Relaxed structures from a DFT study of atomic I adsorbed on Rh(111) precovered with 6.0 I per nm²

They can include metastable forms and reference structures, such as a clean host or a free molecule. Learned potentials proposed many of the starting structures, and made any amorphous part.

A slab (I7Rh64), relaxed in rev-vdW-DF2 with the first 32 atoms held:
71
Lattice="10.7803 0 0 -5.3901 9.336 0 0 0 22.5" pbc="T T F"
Rh 0 1.556 6
Rh 2.695 1.556 6
Rh 5.39 1.556 6
Rh 8.085 1.556 6
Rh -1.347 3.89 6
Rh 1.347 3.89 6
Rh 4.043 3.89 6
Rh 6.738 3.89 6
Rh -2.695 6.224 6
Rh 0 6.224 6
Rh 2.695 6.224 6
Rh 5.39 6.224 6
Rh -4.043 8.558 6
Rh -1.348 8.558 6
Rh 1.348 8.558 6
Rh 4.043 8.558 6
Rh 1.347 0.778 8.2
Rh 4.043 0.778 8.2
Rh 6.738 0.778 8.2
Rh 9.433 0.778 8.2
Rh 0 3.112 8.2
Rh 2.695 3.112 8.2
Rh 5.39 3.112 8.2
Rh 8.085 3.112 8.2
Rh -1.347 5.446 8.2
Rh 1.347 5.446 8.2
Rh 4.043 5.446 8.2
Rh 6.738 5.446 8.2
Rh -2.695 7.78 8.2
Rh 0 7.78 8.2
Rh 2.695 7.78 8.2
Rh 5.39 7.78 8.2
Rh 2.693 0.002 10.373
Rh 8.081 0.007 10.37
Rh 1.345 2.34 10.372
Rh 4.051 2.337 10.37
Rh 6.741 2.341 10.398
Rh 9.422 2.345 10.369
Rh 0.003 4.667 10.369
Rh 2.696 4.667 10.373
Rh 5.387 4.662 10.401
Rh 8.075 4.673 10.395
Rh -1.355 7.003 10.371
Rh 1.343 7.005 10.374
Rh 4.037 7.013 10.372
Rh 6.73 6.993 10.368
Rh -0.011 9.332 10.372
Rh 5.382 9.334 10.371
Rh 2.688 1.531 12.522
Rh 0.024 1.573 12.518
Rh 8.09 1.588 12.543
Rh 4.058 3.867 12.547
Rh -2.733 6.215 12.539
Rh 0.005 6.246 12.527
Rh 2.668 6.225 12.526
Rh 1.355 8.54 12.535
Rh -4.07 8.578 12.522
Rh 5.405 1.552 12.555
Rh -1.357 3.912 12.556
Rh 1.328 3.895 12.578
Rh 5.37 6.216 12.564
Rh 4.045 8.549 12.574
Rh -1.342 8.57 12.582
Rh 6.736 3.892 12.652
I 5.813 0.089 14.804
I 9.567 1.135 14.77
I 2.964 2.794 14.79
I -0.253 4.977 14.796
I 3.897 6.592 14.8
I -3.06 7.712 14.764
I 6.744 3.9 15.277

A slab (I7Rh64), relaxed in rev-vdW-DF2 with the first 32 atoms held:
71
Lattice="10.7803 0 0 -5.3901 9.336 0 0 0 22.5" pbc="T T F"
Rh 0 1.556 6
Rh 2.695 1.556 6
Rh 5.39 1.556 6
Rh 8.085 1.556 6
Rh -1.347 3.89 6
Rh 1.347 3.89 6
Rh 4.043 3.89 6
Rh 6.738 3.89 6
Rh -2.695 6.224 6
Rh 0 6.224 6
Rh 2.695 6.224 6
Rh 5.39 6.224 6
Rh -4.043 8.558 6
Rh -1.348 8.558 6
Rh 1.348 8.558 6
Rh 4.043 8.558 6
Rh 1.347 0.778 8.2
Rh 4.043 0.778 8.2
Rh 6.738 0.778 8.2
Rh 9.433 0.778 8.2
Rh 0 3.112 8.2
Rh 2.695 3.112 8.2
Rh 5.39 3.112 8.2
Rh 8.085 3.112 8.2
Rh -1.347 5.446 8.2
Rh 1.347 5.446 8.2
Rh 4.043 5.446 8.2
Rh 6.738 5.446 8.2
Rh -2.695 7.78 8.2
Rh 0 7.78 8.2
Rh 2.695 7.78 8.2
Rh 5.39 7.78 8.2
Rh 2.689 -0.001 10.363
Rh 5.388 0.003 10.363
Rh 8.08 0 10.398
Rh 10.765 0.002 10.385
Rh -1.345 2.328 10.403
Rh 1.336 2.341 10.366
Rh 4.036 2.338 10.368
Rh 6.738 2.344 10.359
Rh -0.006 4.668 10.39
Rh 2.693 4.671 10.359
Rh 5.392 4.674 10.374
Rh 8.087 4.66 10.392
Rh -1.356 6.992 10.369
Rh 1.35 7.003 10.37
Rh 4.038 7.012 10.398
Rh 6.729 7.008 10.374
Rh 5.356 1.549 12.525
Rh 2.724 1.567 12.515
Rh 4.046 3.877 12.537
Rh 6.735 3.877 12.55
Rh -0.022 6.196 12.536
Rh 5.384 6.242 12.543
Rh -4.044 8.55 12.544
Rh -1.372 8.569 12.527
Rh 1.354 8.56 12.545
Rh -0.021 1.568 12.557
Rh 8.081 1.557 12.568
Rh -1.334 3.884 12.629
Rh 1.341 3.901 12.56
Rh -2.697 6.226 12.551
Rh 2.705 6.232 12.55
Rh 4.017 8.565 12.637
I 1.492 0.858 14.697
I 6.563 2.25 14.721
I 2.818 4.672 14.73
I -0.11 7.782 14.7
I 6.731 6.199 14.82
I -0.992 3.893 15.239
I 3.694 8.57 15.247

A slab (I7Rh64), relaxed in rev-vdW-DF2 with the first 32 atoms held:
71
Lattice="10.7803 0 0 -5.3901 9.336 0 0 0 22.5" pbc="T T F"
Rh 0 1.556 6
Rh 2.695 1.556 6
Rh 5.39 1.556 6
Rh 8.085 1.556 6
Rh -1.347 3.89 6
Rh 1.347 3.89 6
Rh 4.043 3.89 6
Rh 6.738 3.89 6
Rh -2.695 6.224 6
Rh 0 6.224 6
Rh 2.695 6.224 6
Rh 5.39 6.224 6
Rh -4.043 8.558 6
Rh -1.348 8.558 6
Rh 1.348 8.558 6
Rh 4.043 8.558 6
Rh 1.347 0.778 8.2
Rh 4.043 0.778 8.2
Rh 6.738 0.778 8.2
Rh 9.433 0.778 8.2
Rh 0 3.112 8.2
Rh 2.695 3.112 8.2
Rh 5.39 3.112 8.2
Rh 8.085 3.112 8.2
Rh -1.347 5.446 8.2
Rh 1.347 5.446 8.2
Rh 4.043 5.446 8.2
Rh 6.738 5.446 8.2
Rh -2.695 7.78 8.2
Rh 0 7.78 8.2
Rh 2.695 7.78 8.2
Rh 5.39 7.78 8.2
Rh 2.69 0.003 10.373
Rh 5.376 0.003 10.386
Rh 8.082 0.015 10.383
Rh 1.352 2.347 10.377
Rh 4.043 2.331 10.412
Rh 6.723 2.337 10.377
Rh 9.428 2.327 10.367
Rh 0.003 4.667 10.357
Rh 2.708 4.665 10.389
Rh 5.394 4.669 10.408
Rh 8.075 4.67 10.365
Rh -1.348 7.003 10.362
Rh 1.35 7.006 10.368
Rh 4.026 6.998 10.378
Rh 6.727 7.007 10.368
Rh -5.382 9.331 10.374
Rh -0.013 1.56 12.542
Rh -1.325 3.91 12.501
Rh 1.341 3.879 12.543
Rh -2.709 6.198 12.512
Rh -0.024 6.232 12.511
Rh -4.051 8.552 12.543
Rh 1.347 8.551 12.539
Rh 4.028 8.588 12.539
Rh 5.367 1.534 12.591
Rh 2.691 1.573 12.571
Rh 8.109 1.551 12.553
Rh 4.067 3.876 12.628
Rh 6.725 3.917 12.569
Rh 2.7 6.242 12.565
Rh 5.364 6.225 12.574
Rh -1.346 8.543 12.555
I 8.277 3.268 14.727
I 1.109 5.448 14.728
I 1.256 1.514 14.838
I -2.488 7.442 14.781
I 4.465 7.427 14.827
I 6.108 0.221 14.87
I 4.393 3.697 15.234

A slab (I7Rh64), relaxed in rev-vdW-DF2 with the first 32 atoms held:
71
Lattice="10.7803 0 0 -5.3901 9.336 0 0 0 22.5" pbc="T T F"
Rh 0 1.556 6
Rh 2.695 1.556 6
Rh 5.39 1.556 6
Rh 8.085 1.556 6
Rh -1.347 3.89 6
Rh 1.347 3.89 6
Rh 4.043 3.89 6
Rh 6.738 3.89 6
Rh -2.695 6.224 6
Rh 0 6.224 6
Rh 2.695 6.224 6
Rh 5.39 6.224 6
Rh -4.043 8.558 6
Rh -1.348 8.558 6
Rh 1.348 8.558 6
Rh 4.043 8.558 6
Rh 1.347 0.778 8.2
Rh 4.043 0.778 8.2
Rh 6.738 0.778 8.2
Rh 9.433 0.778 8.2
Rh 0 3.112 8.2
Rh 2.695 3.112 8.2
Rh 5.39 3.112 8.2
Rh 8.085 3.112 8.2
Rh -1.347 5.446 8.2
Rh 1.347 5.446 8.2
Rh 4.043 5.446 8.2
Rh 6.738 5.446 8.2
Rh -2.695 7.78 8.2
Rh 0 7.78 8.2
Rh 2.695 7.78 8.2
Rh 5.39 7.78 8.2
Rh 5.384 0.008 10.365
Rh 8.072 0.006 10.373
Rh 10.774 0.008 10.372
Rh -1.344 2.336 10.371
Rh 1.341 2.327 10.371
Rh 4.026 2.339 10.387
Rh 6.732 2.35 10.386
Rh 0.002 4.675 10.374
Rh 2.703 4.664 10.383
Rh 5.387 4.671 10.383
Rh 8.084 4.659 10.385
Rh -1.355 6.999 10.367
Rh 1.351 7.003 10.365
Rh 4.05 7.015 10.385
Rh 6.724 6.997 10.387
Rh -2.696 9.33 10.374
Rh 5.39 1.546 12.538
Rh -0.006 1.56 12.537
Rh 8.061 1.588 12.529
Rh 1.379 3.894 12.533
Rh -2.691 6.235 12.535
Rh 0.008 6.21 12.529
Rh 2.684 6.225 12.532
Rh -4.063 8.533 12.53
Rh -1.369 8.557 12.534
Rh 1.35 8.577 12.531
Rh 2.687 1.524 12.58
Rh -1.324 3.906 12.576
Rh 4.025 3.86 12.575
Rh 6.77 3.899 12.579
Rh 5.364 6.257 12.583
Rh 4.009 8.577 12.581
I -0.008 7.776 14.713
I 1.799 0.215 14.87
I 8.711 0.657 14.857
I 4.787 2.559 14.869
I 0.237 3.777 14.855
I 7.501 5.232 14.881
I 3.848 6.239 14.87
